Relaxed structures: Fm-3m PbTe(110) on I-42d ZnGeP2(110)

4 cells of PbTe(110) on 3 of ZnGeP2(110), with [001] along [1-11]; the film is strained by +2.2% and +0.5% in the plane and −1.2% along its normal. The learned potential PET-MAD placed the film on the substrate, for up to three pairs of terminations. DFT then relaxed up to 6 Å on each side of the interface, with the rest of the substrate held and the rest of the film rigid, and the same atoms of each slab alone.

The interface (36 Ge, 72 P, 40 Pb, 40 Te and 36 Zn atoms), relaxed in r2SCAN+rVV10:
224
Lattice="6.5786 0 0 0.2997 18.7103 0 0 0 57.6" pbc="T T F"
P 3.183 2.4 6.514
P 1.09 8.637 6.514
P 5.576 14.873 6.514
P 5.471 5.587 6.752
P 3.377 11.824 6.752
P 1.285 18.061 6.752
Ge 3.02 0.316 7.239
Zn 5.2 3.268 7.218
Ge 0.927 6.553 7.239
Zn 3.107 9.505 7.218
Ge 5.413 12.79 7.239
Zn 1.014 15.742 7.218
Ge 6.547 0.007 8.741
Zn 2.287 3.079 8.65
P 2.269 5.442 8.743
Ge 4.454 6.244 8.741
Zn 0.194 9.316 8.65
P 6.754 11.678 8.743
Ge 2.361 12.481 8.741
Zn 4.68 15.552 8.65
P 4.661 17.915 8.743
P 0.045 2.339 8.801
P 4.531 8.576 8.801
P 2.438 14.812 8.801
P 3.331 2.358 10.685
Ge 5.534 3.129 10.698
P 5.54 5.459 10.675
Zn 1.181 6.234 10.704
P 1.238 8.594 10.685
Ge 3.442 9.366 10.698
P 3.447 11.696 10.675
Zn 5.667 12.471 10.704
P 5.724 14.831 10.685
Ge 1.349 15.603 10.698
P 1.354 17.933 10.675
Zn 3.574 18.707 10.704
Zn 0 0 12.611
P 0.047 2.352 12.595
Ge 2.243 3.118 12.611
P 2.271 5.444 12.627
Zn 4.486 6.237 12.611
P 4.532 8.589 12.595
Ge 0.15 9.355 12.611
P 6.756 11.681 12.627
Zn 2.393 12.473 12.611
P 2.439 14.825 12.595
Ge 4.635 15.592 12.611
P 4.663 17.918 12.627
Ge 3.289 0 14.531
P 3.317 2.326 14.515
Zn 5.532 3.118 14.531
P 5.579 5.47 14.547
Ge 1.196 6.237 14.531
P 1.224 8.562 14.515
Zn 3.439 9.355 14.531
P 3.486 11.707 14.547
Ge 5.682 12.473 14.531
P 5.71 14.799 14.515
Zn 1.346 15.592 14.531
P 1.393 17.944 14.547
P 2.29 5.47 16.436
P 0.197 11.707 16.436
P 4.682 17.944 16.436
Ge 0 0 16.452
P 6.607 2.326 16.468
Zn 2.243 3.118 16.452
Ge 4.486 6.237 16.452
P 4.514 8.562 16.468
Zn 0.15 9.355 16.452
Ge 2.393 12.473 16.452
P 2.421 14.799 16.468
Zn 4.635 15.592 16.452
Zn 3.289 0 18.372
P 3.336 2.352 18.389
Ge 5.532 3.118 18.372
P 5.56 5.444 18.356
Zn 1.196 6.237 18.372
P 1.243 8.589 18.389
Ge 3.439 9.355 18.372
P 3.467 11.681 18.356
Zn 5.682 12.473 18.372
P 5.729 14.825 18.389
Ge 1.346 15.592 18.372
P 1.374 17.918 18.356
Zn 0 0 20.293
P 0.047 2.352 20.277
Ge 2.243 3.118 20.293
P 2.271 5.444 20.309
Zn 4.486 6.237 20.293
P 4.532 8.589 20.277
Ge 0.15 9.355 20.293
P 6.756 11.681 20.309
Zn 2.393 12.473 20.293
P 2.439 14.825 20.277
Ge 4.635 15.592 20.293
P 4.663 17.918 20.309
Ge 3.289 0 22.214
P 3.317 2.326 22.198
Zn 5.532 3.118 22.214
P 5.579 5.47 22.23
Ge 1.196 6.237 22.214
P 1.224 8.562 22.198
Zn 3.439 9.355 22.214
P 3.486 11.707 22.23
Ge 5.682 12.473 22.214
P 5.71 14.799 22.198
Zn 1.346 15.592 22.214
P 1.393 17.944 22.23
Zn 2.238 3.1 24.143
P 2.286 5.452 24.104
Ge 4.476 6.234 24.13
P 4.51 8.562 24.122
Zn 6.708 9.358 24.097
P 0.207 11.708 24.121
Ge 2.398 12.502 24.132
Zn 4.628 15.61 24.121
Ge 0.301 18.707 24.142
P 6.596 2.333 24.161
P 2.408 14.822 24.169
P 4.666 17.963 24.156
Zn 1.188 6.142 26.048
P 1.278 8.505 26.007
Ge 3.441 9.397 26.008
P 3.482 11.71 26.032
P 3.327 2.344 26.094
Ge 5.501 3.137 26.068
P 5.531 5.468 26.065
Zn 5.686 12.49 26.05
P 5.7 14.823 26.056
Ge 1.314 15.572 26.098
P 1.402 17.91 26.056
Zn 3.652 18.698 26.2
Ge 6.5 9.559 27.477
Zn 6.186 0.053 27.613
Zn 4.169 6.419 27.724
Ge 4.553 15.775 27.848
Ge 2.219 3.208 27.944
P 0.041 2.362 27.965
P 4.434 8.748 28.003
P 0.189 11.692 28.017
Zn 2.401 12.454 27.985
P 2.412 14.842 28.029
P 2.091 5.479 28.079
P 4.455 18.001 28.304
Te 5.484 14.91 30.112
Te 3.073 2.349 30.329
Pb 0.986 6.881 30.317
Te 3.236 11.582 30.493
Pb 1.585 16.155 30.501
Pb 6.287 11.851 30.71
Pb 6.426 2.363 30.819
Te 3.949 6.948 30.812
Pb 3.545 4.668 32.698
Te 0.375 4.851 32.66
Pb 3.659 9.265 32.784
Pb 3.776 13.689 32.788
Te 0.532 18.636 32.837
Te 0.389 9.319 32.897
Te 0.816 14.158 32.957
Pb 3.927 18.669 33.066
Pb 0.36 2.309 35.111
Te 3.649 2.309 35.111
Pb 0.434 6.986 35.111
Te 3.724 6.986 35.111
Pb 0.509 11.664 35.111
Te 3.799 11.664 35.111
Pb 0.584 16.341 35.111
Te 3.874 16.341 35.111
Te 0.397 4.648 37.383
Pb 3.686 4.648 37.383
Te 0.472 9.325 37.383
Pb 3.761 9.325 37.383
Te 0.547 14.003 37.383
Pb 3.836 14.003 37.383
Te 0.622 18.68 37.383
Pb 3.911 18.68 37.383
Pb 0.36 2.309 39.656
Te 3.649 2.309 39.656
Pb 0.434 6.986 39.656
Te 3.724 6.986 39.656
Pb 0.509 11.664 39.656
Te 3.799 11.664 39.656
Pb 0.584 16.341 39.656
Te 3.874 16.341 39.656
Te 0.397 4.648 41.929
Pb 3.686 4.648 41.929
Te 0.472 9.325 41.929
Pb 3.761 9.325 41.929
Te 0.547 14.003 41.929
Pb 3.836 14.003 41.929
Te 0.622 18.68 41.929
Pb 3.911 18.68 41.929
Pb 0.36 2.309 44.202
Te 3.649 2.309 44.202
Pb 0.434 6.986 44.202
Te 3.724 6.986 44.202
Pb 0.509 11.664 44.202
Te 3.799 11.664 44.202
Pb 0.584 16.341 44.202
Te 3.874 16.341 44.202
Te 0.397 4.648 46.475
Pb 3.686 4.648 46.475
Te 0.472 9.325 46.475
Pb 3.761 9.325 46.475
Te 0.547 14.003 46.475
Pb 3.836 14.003 46.475
Te 0.622 18.68 46.475
Pb 3.911 18.68 46.475
Te 3.615 2.311 48.859
Te 3.69 6.988 48.859
Te 3.765 11.666 48.859
Te 3.84 16.343 48.859
Pb 0.352 2.302 48.965
Pb 0.427 6.98 48.965
Pb 0.502 11.657 48.965
Pb 0.577 16.335 48.965
Pb 3.895 4.653 50.885
Pb 3.97 9.33 50.885
Pb 4.045 14.008 50.885
Pb 4.12 18.685 50.885
Te 0.325 4.639 51.047
Te 0.4 9.317 51.047
Te 0.475 13.994 51.047
Te 0.55 18.672 51.047

The strained slab of Fm-3m PbTe(110) alone (40 Pb and 40 Te atoms), relaxed in r2SCAN+rVV10:
80
Lattice="6.5786 0 0 0.2997 18.7103 0 0 0 33.6" pbc="T T F"
Te 3.545 2.314 6.545
Te 3.62 6.993 6.552
Te 3.695 11.669 6.55
Te 3.772 16.353 6.553
Pb 0.534 2.326 6.697
Pb 0.617 7.007 6.705
Pb 0.689 11.686 6.7
Pb 0.762 16.36 6.712
Pb 3.645 4.653 8.623
Pb 3.724 9.335 8.623
Pb 3.8 14.011 8.623
Pb 3.868 18.692 8.622
Te 0.333 4.666 8.724
Te 0.412 9.339 8.723
Te 0.487 14.021 8.723
Te 0.556 18.697 8.725
Pb 0.331 2.323 11.119
Te 3.62 2.323 11.119
Pb 0.406 7.001 11.119
Te 3.695 7.001 11.119
Pb 0.481 11.678 11.119
Te 3.77 11.678 11.119
Pb 0.556 16.356 11.119
Te 3.845 16.356 11.119
Te 0.368 4.662 13.392
Pb 3.658 4.662 13.392
Te 0.443 9.34 13.392
Pb 3.732 9.34 13.392
Te 0.518 14.017 13.392
Pb 3.807 14.017 13.392
Te 0.593 18.695 13.392
Pb 3.882 18.695 13.392
Pb 0.331 2.323 15.665
Te 3.62 2.323 15.665
Pb 0.406 7.001 15.665
Te 3.695 7.001 15.665
Pb 0.481 11.678 15.665
Te 3.77 11.678 15.665
Pb 0.556 16.356 15.665
Te 3.845 16.356 15.665
Te 0.368 4.662 17.937
Pb 3.658 4.662 17.937
Te 0.443 9.34 17.937
Pb 3.732 9.34 17.937
Te 0.518 14.017 17.937
Pb 3.807 14.017 17.937
Te 0.593 18.695 17.937
Pb 3.882 18.695 17.937
Pb 0.331 2.323 20.21
Te 3.62 2.323 20.21
Pb 0.406 7.001 20.21
Te 3.695 7.001 20.21
Pb 0.481 11.678 20.21
Te 3.77 11.678 20.21
Pb 0.556 16.356 20.21
Te 3.845 16.356 20.21
Te 0.368 4.662 22.483
Pb 3.658 4.662 22.483
Te 0.443 9.34 22.483
Pb 3.732 9.34 22.483
Te 0.518 14.017 22.483
Pb 3.807 14.017 22.483
Te 0.593 18.695 22.483
Pb 3.882 18.695 22.483
Te 3.586 2.325 24.868
Te 3.661 7.003 24.868
Te 3.736 11.681 24.868
Te 3.811 16.358 24.868
Pb 0.323 2.317 24.973
Pb 0.398 6.995 24.973
Pb 0.473 11.672 24.973
Pb 0.548 16.35 24.973
Pb 3.866 4.667 26.893
Pb 3.941 9.345 26.893
Pb 4.016 14.023 26.893
Pb 4.091 18.7 26.893
Te 0.296 4.654 27.055
Te 0.371 9.331 27.055
Te 0.446 14.009 27.055
Te 0.521 18.686 27.055
